Relaxed surfaces of ZnHfO3 (R-3)

Miller indices refer to the conventional cell with roughly a = 5.4 Å, c = 14.2 Å. A slab's termination, or an adsorbate's site, needn't be the most stable one. Unless it was free, the lattice is the bulk crystal's, which may come from another functional.

A (0001) slab with H added as an adsorbate (1 H, 4 Hf, 12 O and 4 Zn atoms, net moment 1 μB), relaxed in RPBE with the first 11 atoms held:
21
Lattice="5.4339 0 0 -2.7169 4.7059 0 0 0 23.7156" pbc="T T F"
Zn 0 0 6.822
O 1.907 0.072 7.055
O 4.418 1.616 7.055
O 1.825 3.018 7.055
Hf 0 3.137 7.957
Hf 2.717 1.569 8.373
O 0.878 1.705 9.34
O -1.679 3.093 9.34
O 0.801 4.613 9.34
Zn 0 0 10.179
Zn 0 3.137 11.036
O 4.601 1.39 11.846
O 1.77 0.059 11.877
O 1.954 3.27 11.857
Hf 2.766 1.666 12.803
Hf 0.163 0.026 13.222
O 1.117 1.517 14.13
O 3.603 3.062 14.1
O 3.717 0.178 14.314
H 3.713 0.647 15.17
Zn -0.018 2.931 15.158

A (0001) slab with H added as an adsorbate (1 H, 4 Hf, 12 O and 4 Zn atoms, net moment 1 μB), relaxed in RPBE with the first 11 atoms held:
21
Lattice="5.4339 0 0 -2.7169 4.7059 0 0 0 23.7156" pbc="T T F"
Zn 0 0 6.822
O 1.907 0.072 7.055
O 4.418 1.616 7.055
O 1.825 3.018 7.055
Hf 0 3.137 7.957
Hf 2.717 1.569 8.373
O 0.878 1.705 9.34
O -1.679 3.093 9.34
O 0.801 4.613 9.34
Zn 0 0 10.179
Zn 0 3.137 11.036
O 1.672 0.06 11.853
O 4.547 1.419 11.855
O 1.932 3.228 11.855
Hf 2.717 1.569 12.838
Hf 0.001 0 13.233
O 3.595 0.087 14.12
O 0.996 1.547 14.122
O 3.561 3.069 14.12
Zn 0.001 3.137 14.704
H 0.003 3.142 16.349

A (0001) slab (4 Hf, 12 O and 4 Zn atoms), relaxed in RPBE with the first 11 atoms held:
20
Lattice="5.4339 0 0 -2.7169 4.7059 0 0 0 23.7156" pbc="T T F"
Zn 0 0 6.822
O 1.907 0.072 7.055
O 4.418 1.616 7.055
O 1.825 3.018 7.055
Hf 0 3.137 7.957
Hf 2.717 1.569 8.373
O 0.878 1.705 9.34
O -1.679 3.093 9.34
O 0.801 4.613 9.34
Zn 0 0 10.179
Zn 0 3.137 11.036
O 1.678 0.042 11.873
O 4.558 1.429 11.875
O 1.915 3.226 11.876
Hf 2.718 1.566 12.841
Hf 2.718 4.703 13.258
O 3.609 0.113 14.158
O 1.018 1.515 14.162
O 3.529 3.062 14.158
Zn 0.002 3.131 14.393
